Relaxed structures: Mn6CN2

In Mn6CN2 at 10 GPa, every N atom was replaced by O or As. Each began in the structure of Mn6CN2, and the atoms and the lattice relaxed at 10 GPa within its symmetry.

Mn6CN2 (P-31m), at 10 GPa, spin-polarized, relaxed in mBEEF (VASP) (doubtful):
{"group": "P-31m", "cell": {"a": 4.781, "c": 4.313}, "sites": [["C", "1a", 0, 0, 0], ["Mn", "6k", 0, 0.3401, 0.245], ["N", "2d", "1/3", "2/3", 0.5]]}

Mn6CN2 (P-31m), at 10 GPa, spin-polarized, relaxed in HISS (our DFT code) (doubtful):
{"group": "P-31m", "cell": {"a": 5.111, "c": 4.941}, "sites": [["C", "1a", 0, 0, 0], ["Mn", "6k", 0, 0.3281, 0.252], ["N", "2d", "1/3", "2/3", 0.5]]}

Mn6CO2 (P-31m), at 10 GPa, spin-polarized, relaxed in PBEsol (our DFT code):
{"group": "P-31m", "cell": {"a": 4.73, "c": 4.363}, "sites": [["C", "1a", 0, 0, 0], ["Mn", "6k", 0, 0.3335, 0.235], ["O", "2d", "1/3", "2/3", 0.5]]}

Mn6CO2 (P-31m), at 10 GPa, spin-polarized, relaxed in r2SCAN (our DFT code) (doubtful):
{"group": "P-31m", "cell": {"a": 4.9, "c": 4.648}, "sites": [["C", "1a", 0, 0, 0], ["Mn", "6k", 0, 0.3291, 0.2286], ["O", "2d", "1/3", "2/3", 0.5]]}

Mn6CO2 (P-31m), at 10 GPa, spin-polarized, relaxed in HSE06 (our DFT code) (doubtful):
{"group": "P-31m", "cell": {"a": 5.121, "c": 4.953}, "sites": [["C", "1a", 0, 0, 0], ["Mn", "6k", 0, 0.326, 0.2395], ["O", "2d", "1/3", "2/3", 0.5]]}

Mn6CAs2 (P-31m), at 10 GPa, spin-polarized, relaxed in PBEsol (our DFT code):
{"group": "P-31m", "cell": {"a": 4.517, "c": 5.724}, "sites": [["As", "2d", "1/3", "2/3", 0.5], ["C", "1a", 0, 0, 0], ["Mn", "6k", 0, 0.3588, 0.1643]]}

Mn6CAs2 (P-31m), at 10 GPa, spin-polarized, relaxed in r2SCAN (our DFT code) (doubtful):
{"group": "P-31m", "cell": {"a": 4.989, "c": 5.644}, "sites": [["As", "2d", "1/3", "2/3", 0.5], ["C", "1a", 0, 0, 0], ["Mn", "6k", 0, 0.3324, 0.1828]]}

Mn6CAs2 (P-31m), at 10 GPa, spin-polarized, relaxed in HSE06 (our DFT code) (doubtful):
{"group": "P-31m", "cell": {"a": 4.988, "c": 6.094}, "sites": [["As", "2d", "1/3", "2/3", 0.5], ["C", "1a", 0, 0, 0], ["Mn", "6k", 0, 0.3352, 0.1793]]}
